Relaxed structures: Fm-3m Rb2O(111) on F-43m GaAs(111)B

3 cells of Rb2O(111) on 4 of GaAs(111)B, with [11-2] along [10-1]; the film is strained by −2.7% and −2.7% in the plane and +4.4% along its normal. The learned potential PET-MAD placed the film on the substrate, for up to three pairs of terminations. DFT then relaxed up to 6 Å on each side of the interface, with the rest of the substrate held and the rest of the film rigid, and the same atoms of each slab alone.

The interface (28 As, 28 Ga, 15 O and 30 Rb atoms), relaxed in r2SCAN+rVV10:
101
Lattice="7.9899 0 0 -3.9949 6.9194 0 0 0 56" pbc="T T F"
Ga 3.992 2.481 7.23
Ga -2.154 5.673 7.23
Ga 2.153 5.671 7.226
As -0.003 0.291 7.313
As -1.746 3.308 7.312
As 1.741 3.31 7.31
As 0 6.915 7.373
Ga 0.002 0.004 9.795
Ga -1.991 3.454 9.795
Ga 1.993 3.455 9.792
Ga 0.003 6.918 9.869
As 3.996 4.611 10.649
As 1.993 1.155 10.659
As 6.001 1.155 10.66
As 0.002 4.604 10.659
Ga 1.998 1.153 13.096
Ga 5.992 1.153 13.096
Ga 0 4.613 13.096
Ga 3.995 4.613 13.096
As 0 2.307 13.911
As 3.995 2.307 13.911
As -1.998 5.766 13.911
As 1.998 5.766 13.911
Ga 0 2.307 16.358
Ga 3.995 2.307 16.358
Ga -1.998 5.766 16.358
Ga 1.998 5.766 16.358
As 0 0 17.173
As 3.995 0 17.173
As -1.997 3.46 17.173
As 1.997 3.46 17.173
Ga 0 0 19.62
Ga 3.995 0 19.62
Ga -1.997 3.46 19.62
Ga 1.997 3.46 19.62
As 1.998 1.153 20.435
As 5.992 1.153 20.435
As 0 4.613 20.435
As 3.995 4.613 20.435
Ga 1.998 1.153 22.881
Ga 5.992 1.153 22.881
Ga 0 4.613 22.881
Ga 3.995 4.613 22.881
As 1.998 5.765 23.506
As 0.004 2.3 23.753
As 3.984 2.308 23.756
As -1.995 5.776 23.755
Ga 2.001 5.755 25.846
Ga -0.123 2.34 26.233
Ga 4.047 2.396 26.241
Ga -1.961 5.686 26.238
As 1.936 3.583 27.041
As 3.905 6.833 27.022
As 0.137 6.904 27.017
As 5.977 3.479 27.244
Ga 2.003 5.8 28.593
Rb -0.338 1.747 29.877
Rb 3.683 3.011 29.912
Rb -1.257 5.74 29.89
O 2.015 5.781 30.378
O 2.032 1.178 31.506
O -1.962 3.486 31.561
Rb 4.771 1.029 32.187
Rb 0.777 3.608 32.238
Rb 4.549 5.812 32.234
Rb 2.047 1.181 34.303
Rb -1.966 3.478 34.316
Rb 2.033 5.796 34.511
O 4.701 1.18 35.363
O 0.706 3.486 35.363
O -3.289 5.793 35.363
Rb -0.629 1.177 36.377
Rb 3.366 3.483 36.377
Rb -0.629 5.79 36.377
Rb 4.698 1.177 38.392
Rb 0.703 3.484 38.392
Rb -3.292 5.79 38.392
O -0.626 1.18 39.407
O 3.369 3.486 39.407
O -0.626 5.793 39.407
Rb 2.034 1.177 40.42
Rb -1.961 3.483 40.42
Rb 2.034 5.79 40.42
Rb -0.628 1.177 42.435
Rb 3.367 3.484 42.435
Rb -0.628 5.79 42.435
O 2.037 1.18 43.45
O -1.958 3.486 43.45
O 2.037 5.793 43.45
Rb 4.698 1.176 44.49
Rb 0.703 3.483 44.49
Rb -3.292 5.789 44.49
Rb 2.039 1.177 46.527
Rb -1.956 3.484 46.527
Rb 2.039 5.79 46.527
O 4.698 1.178 47.519
O 0.703 3.485 47.519
O -3.292 5.791 47.519
Rb -0.626 1.174 48.734
Rb 3.369 3.48 48.734
Rb -0.626 5.787 48.734

The strained slab of Fm-3m Rb2O(111) alone (15 O and 30 Rb atoms), relaxed in r2SCAN+rVV10:
45
Lattice="7.9899 0 0 -3.9949 6.9194 0 0 0 32" pbc="T T F"
Rb -0.618 1.178 6.769
Rb 3.377 3.485 6.769
Rb -0.618 5.791 6.769
O 2.046 1.179 7.908
O -1.949 3.486 7.908
O 2.046 5.792 7.908
Rb 4.709 1.18 8.914
Rb 0.714 3.486 8.914
Rb -3.281 5.793 8.914
Rb 2.047 1.18 10.935
Rb -1.947 3.487 10.935
Rb 2.048 5.793 10.935
O 4.713 1.182 11.956
O 0.718 3.489 11.956
O -3.277 5.795 11.956
Rb -0.617 1.179 12.969
Rb 3.378 3.485 12.969
Rb -0.617 5.792 12.969
Rb 4.711 1.18 14.984
Rb 0.716 3.486 14.984
Rb -3.279 5.793 14.984
O -0.614 1.182 15.999
O 3.382 3.489 15.999
O -0.613 5.795 15.999
Rb 2.046 1.179 17.012
Rb -1.949 3.485 17.012
Rb 2.046 5.792 17.012
Rb -0.616 1.18 19.028
Rb 3.379 3.486 19.028
Rb -0.616 5.793 19.028
O 2.05 1.182 20.043
O -1.945 3.489 20.043
O 2.05 5.795 20.043
Rb 4.711 1.179 21.082
Rb 0.716 3.485 21.082
Rb -3.279 5.792 21.082
Rb 2.051 1.18 23.119
Rb -1.944 3.486 23.119
Rb 2.051 5.793 23.119
O 4.71 1.18 24.111
O 0.715 3.487 24.111
O -3.28 5.793 24.111
Rb -0.614 1.176 25.327
Rb 3.381 3.483 25.327
Rb -0.614 5.789 25.327

The interface (28 As, 28 Ga, 15 O and 30 Rb atoms), relaxed in r2SCAN+rVV10:
101
Lattice="7.9899 0 0 -3.9949 6.9194 0 0 0 57.6" pbc="T T F"
As -2.003 5.761 6.759
Ga -2.003 3.704 8.317
Ga -3.782 6.794 8.325
Ga -0.223 6.79 8.327
As 5.984 1.148 8.846
Ga 1.994 3.463 9.201
As 1.994 1.129 9.465
As -0.03 4.619 9.466
As 4.017 4.624 9.469
Ga 5.992 1.155 11.563
Ga 1.997 1.166 11.887
Ga 0.011 4.606 11.887
Ga 3.985 4.607 11.89
As 0 2.307 12.621
As 3.995 2.307 12.621
As -1.998 5.766 12.621
As 1.998 5.766 12.621
Ga 0 2.307 15.067
Ga 3.995 2.307 15.067
Ga -1.998 5.766 15.067
Ga 1.998 5.766 15.067
As 0 0 15.883
As 3.995 0 15.883
As -1.997 3.46 15.883
As 1.997 3.46 15.883
Ga 0 0 18.329
Ga 3.995 0 18.329
Ga -1.997 3.46 18.329
Ga 1.997 3.46 18.329
As 1.998 1.153 19.145
As 5.992 1.153 19.145
As 0 4.613 19.145
As 3.995 4.613 19.145
Ga 1.998 1.153 21.591
Ga 5.992 1.153 21.591
Ga 0 4.613 21.591
Ga 3.995 4.613 21.591
As 0 2.307 22.407
As 3.995 2.307 22.407
As -1.998 5.766 22.407
As 1.998 5.766 22.407
Ga -0.003 2.297 24.861
Ga 3.991 2.311 24.86
Ga -2.012 5.773 24.863
Ga 2.004 5.785 24.861
As -0.001 0.005 25.663
As -1.99 3.465 25.692
As 1.983 3.477 25.68
As -0.007 6.914 25.691
Ga 0.006 0.004 28.093
Ga 3.986 0.419 28.098
Ga 5.634 3.248 28.1
Ga 2.381 3.256 28.075
As 6.055 1.105 29.176
As 1.929 1.153 29.168
As 3.993 4.685 29.169
Rb 0.111 4.621 31.919
Rb 4.052 2.305 31.973
Rb 0.066 0.017 32.056
O -1.216 2.341 33.456
O 2.703 4.631 33.455
O -1.234 6.894 33.452
Rb 5.402 0.026 34.239
Rb 1.431 2.313 34.241
Rb -2.583 4.608 34.209
Rb -1.24 2.324 36.302
Rb 2.749 4.628 36.299
Rb -1.248 6.915 36.301
O 5.415 0.011 37.37
O 1.421 2.318 37.37
O -2.575 4.624 37.37
Rb 0.085 0.008 38.383
Rb 4.08 2.314 38.383
Rb 0.085 4.621 38.383
Rb 5.413 0.009 40.398
Rb 1.418 2.315 40.398
Rb -2.577 4.622 40.398
O 0.089 0.011 41.413
O 4.084 2.318 41.413
O 0.089 4.624 41.413
Rb 2.749 0.008 42.427
Rb -1.246 2.314 42.427
Rb 2.749 4.621 42.427
Rb 0.086 0.009 44.442
Rb 4.081 2.315 44.442
Rb 0.086 4.622 44.442
O 2.752 0.011 45.457
O -1.243 2.318 45.457
O 2.752 4.624 45.457
Rb 5.413 0.008 46.496
Rb 1.418 2.314 46.496
Rb -2.577 4.621 46.496
Rb 2.754 0.009 48.534
Rb -1.241 2.315 48.534
Rb 2.754 4.622 48.534
O 5.412 0.009 49.526
O 1.417 2.316 49.526
O -2.578 4.622 49.526
Rb 0.089 0.005 50.741
Rb 4.083 2.312 50.741
Rb 0.089 4.618 50.741
